Relaxed surfaces of LaBaNb2N3O3 (Pmc21)

Miller indices refer to the conventional cell with roughly a = 8.2 Å, b = 5.8 Å, c = 5.8 Å. A slab's termination, or an adsorbate's site, needn't be the most stable one. Unless it was free, the lattice is the bulk crystal's, which may come from another functional.

A (100) slab (4 Ba, 4 La, 12 N, 8 Nb and 12 O atoms), relaxed in r2SCAN:
40
Lattice="5.8351 0 0 0 5.8611 0 0 0 31.9705" pbc="T T F"
Ba 4.439 5.686 7.798
O 1.594 5.768 8.008
O 4.889 3.275 8.439
Nb 1.542 0.128 9.833
O 5.474 0.621 9.894
Nb 4.016 2.976 10.046
N 2.928 4.519 10.246
N 2.66 1.591 10.258
N 4.857 2.998 11.821
La 4.416 0.055 11.968
N 1.091 5.601 11.978
La 1.408 3.061 12.105
N 2.896 1.459 13.639
Nb 1.508 0.071 13.792
N 2.975 4.359 13.764
Nb 4.282 3.006 13.926
O 5.801 1.332 14.013
O 0.058 4.232 14.113
O 4.248 2.861 15.939
Ba 4.419 0.005 15.957
Ba 1.416 2.935 16.013
O 1.587 5.791 16.032
O 5.777 1.301 17.857
Nb 1.553 0.076 18.045
O 0.034 4.262 17.958
N 2.86 1.428 18.206
Nb 4.327 3.002 18.178
N 2.939 4.389 18.331
La 4.428 0.13 19.866
N 4.744 2.671 19.992
La 1.419 2.986 20.002
N 0.978 0.067 20.149
N 2.907 1.589 21.725
N 3.175 4.521 21.712
Nb 1.819 0.046 21.925
Nb 4.293 3.059 22.137
O 0.361 3.551 22.076
O 0.946 0.344 23.532
O 4.241 2.837 23.963
Ba 1.397 2.755 24.172

A (100) slab (4 Ba, 4 La, 12 N, 8 Nb and 12 O atoms), relaxed in r2SCAN with the first 18 atoms held:
40
Lattice="5.8351 0 0 0 5.8611 0 0 0 30.0209" pbc="T T F"
Nb 1.549 0.034 11.929
Nb 4.286 2.965 11.929
O 5.739 1.132 12.086
O 0.096 4.062 12.086
O 4.261 2.77 14.036
Ba 1.414 2.86 14.036
O 1.574 5.7 14.036
Ba 4.421 5.791 14.036
O 5.739 1.132 15.985
O 0.096 4.062 15.985
Nb 1.549 0.034 16.142
Nb 4.286 2.965 16.142
N 2.834 1.409 16.3
N 3.001 4.34 16.3
La 4.463 0.128 18.078
N 4.713 2.679 18.078
La 1.372 3.059 18.078
N 1.122 5.609 18.078
O 5.727 1.067 7.873
O 0.109 3.997 7.873
Nb 1.51 0.012 8.129
Nb 4.325 2.943 8.129
N 2.829 1.382 8.24
N 3.006 4.313 8.24
La 4.43 0.072 9.85
La 1.405 3.003 9.85
N 4.707 2.701 9.968
N 1.128 5.631 9.968
N 2.836 1.382 11.748
N 2.999 4.312 11.748
N 2.737 1.503 19.92
N 3.098 4.433 19.92
Nb 1.541 0.033 20.054
Nb 4.294 2.964 20.054
O 5.624 1.014 20.174
O 0.211 3.944 20.174
O 4.314 2.746 22.064
Ba 1.459 2.902 22.065
O 1.521 5.677 22.064
Ba 4.376 5.833 22.065

A (210) slab (8 Ba, 8 La, 24 N, 16 Nb and 24 O atoms), relaxed in r2SCAN:
80
Lattice="5.8611 0 0 0 14.1974 0 0 0 29.3195" pbc="T T F"
O 0.085 5.444 7.647
O 0.18 12.787 7.662
Ba 0.05 7.82 8.641
La 0.215 0.699 8.842
O 2.749 7.972 8.945
N 2.682 0.467 9.028
Nb 0.017 4.239 9.022
Nb 0.055 11.6 9.084
N 4.533 2.864 9.21
N 1.533 3.19 9.405
N 4.468 10.353 9.628
N 1.597 10.706 9.798
Nb 3.011 1.95 10.062
Nb 2.996 9.285 10.26
N 5.633 12.986 10.324
O 5.716 5.515 10.482
Ba 2.902 5.702 10.457
La 3.031 12.82 10.609
O 1.006 8.112 11.088
O 1.162 0.96 11.277
O 4.089 0.869 11.415
O 4.024 7.906 11.387
O 2.875 3.433 12.139
Ba 5.84 3.153 12.184
La 0.203 10.272 12.2
Nb 0.068 6.898 12.329
N 2.766 10.144 12.291
Nb 0.053 13.831 12.254
N 1.447 12.684 12.786
N 4.39 12.523 12.866
N 1.531 5.921 13.092
N 4.425 5.695 13.2
N 5.694 8.257 13.639
Nb 3.024 4.558 13.726
Nb 3.003 11.461 13.653
O 5.747 0.821 13.841
Ba 2.907 0.975 13.766
La 3.126 8.067 13.76
O 1.151 3.353 14.507
O 1.179 10.455 14.604
O 4.109 3.166 14.715
O 4.082 10.269 14.812
O 2.816 12.801 15.478
La 0.195 5.554 15.56
Nb 0.094 9.063 15.593
Ba 5.838 12.647 15.554
Nb 0.072 2.16 15.666
N 2.764 5.364 15.681
N 1.494 7.926 16.12
N 4.462 7.7 16.228
N 4.377 0.937 16.534
N 1.46 1.099 16.453
N 5.696 3.477 17.029
Nb 2.999 6.723 16.991
La 3.134 3.349 17.12
Ba 2.909 10.468 17.136
Nb 2.984 13.988 17.066
O 5.806 10.188 17.181
O 1.093 5.716 17.933
O 1.159 12.752 17.905
O 4.093 12.661 18.043
O 3.937 5.51 18.232
La 0.101 0.802 18.71
O 2.785 8.106 18.838
Ba 5.833 7.92 18.862
N 2.703 0.635 18.995
Nb 0.065 4.336 19.059
Nb 0.081 11.672 19.258
N 4.528 2.915 19.521
N 1.537 3.269 19.691
N 4.463 10.431 19.914
N 1.602 10.757 20.109
Nb 2.986 2.022 20.236
Nb 2.948 9.382 20.297
N 5.613 13.154 20.292
O 5.679 5.649 20.375
La 3.145 12.922 20.478
Ba 2.98 5.801 20.679
O 3.111 0.834 21.657
O 3.015 8.177 21.673

A (010) slab (4 Ba, 4 La, 12 N, 8 Nb and 12 O atoms), relaxed in r2SCAN with the first 16 atoms held:
40
Lattice="5.8611 0 0 0 8.0853 0 0 0 27.2781" pbc="T T F"
Nb 2.965 1.936 12.09
O 2.77 4.043 12.065
Nb 2.965 6.149 12.09
Ba 5.791 4.043 12.225
La 0.128 0 12.267
N 2.679 0 12.517
O 1.132 2.093 13.543
O 1.132 5.992 13.543
O 4.062 2.093 13.735
O 4.062 5.992 13.735
N 5.609 0 14.761
La 3.059 0 15.011
Ba 2.86 4.043 15.053
Nb 0.034 1.936 15.188
O 5.7 4.043 15.214
Nb 0.034 6.149 15.188
O 4.093 1.891 8.28
O 4.093 6.194 8.28
N 0.303 0 8.918
Ba 2.809 4.043 9.108
O 5.856 4.043 9.25
La 2.793 0 9.286
Nb 5.641 1.881 9.392
Nb 5.641 6.204 9.392
N 1.609 1.88 10.567
N 1.609 6.205 10.567
N 4.544 1.68 10.941
N 4.544 6.406 10.941
N 1.613 1.68 16.337
N 1.613 6.406 16.337
N 4.539 1.88 16.711
N 4.539 6.205 16.711
Nb 2.711 1.881 17.886
Nb 2.711 6.204 17.886
La 5.723 0 17.992
O 2.925 4.043 18.028
Ba 5.739 4.043 18.171
N 3.234 0 18.36
O 1.163 1.891 18.998
O 1.163 6.194 18.998

A (011) slab (6 Ba, 6 La, 18 N, 12 Nb and 18 O atoms), relaxed in r2SCAN with the first 23 atoms held:
60
Lattice="8.0853 0 0 0 8.2705 0 0 0 28.0825" pbc="T T F"
La 0 2.917 11.912
Ba 4.043 7.286 11.865
La 0 7.175 12.035
N 0 0.933 13.535
O 2.093 7.364 13.647
O 5.992 7.364 13.647
O 4.043 5.16 13.755
O 4.043 1.188 13.919
Nb 1.936 5.039 13.911
Nb 6.149 5.039 13.911
Nb 1.936 1.032 14.039
Nb 6.149 1.032 14.039
N 1.778 3.159 13.97
N 6.307 3.159 13.97
N 0 5.544 14.012
N 1.778 0.964 15.92
N 6.307 0.964 15.92
O 2.093 5.423 15.851
O 5.992 5.423 15.851
Ba 4.043 7.205 15.937
Ba 4.043 3.132 16
La 0 7.034 16.047
La 0 3.021 16.17
La 0 3.311 8.063
O 2.017 3.362 9.133
O 6.068 3.362 9.133
N 0 5.227 9.264
N 0 1.372 9.394
O 4.043 1.142 9.482
Nb 2.017 0.925 9.742
Nb 6.069 0.925 9.742
O 4.043 5.322 9.842
Nb 1.976 5.267 9.875
Nb 6.109 5.267 9.875
N 1.919 7.367 9.856
N 6.166 7.367 9.856
O 2.011 1.376 11.55
O 6.074 1.376 11.55
N 1.741 5.051 11.685
N 6.344 5.051 11.685
Ba 4.043 3.146 11.819
O 2.037 3.181 17.693
O 6.048 3.181 17.693
N 0 5.034 17.679
O 4.043 1.088 17.922
N 0 1.373 18.063
O 4.043 5.218 18.089
N 1.983 7.278 18.082
N 6.102 7.278 18.082
Nb 1.929 0.897 18.159
Nb 6.156 0.897 18.159
Nb 1.927 5.192 18.26
Nb 6.158 5.192 18.26
La 0 3.117 19.881
O 2.094 1.345 20.002
O 5.991 1.345 20.002
Ba 4.043 3.111 19.954
N 1.841 4.79 20.037
N 6.244 4.79 20.037
Ba 4.043 7.255 20.045
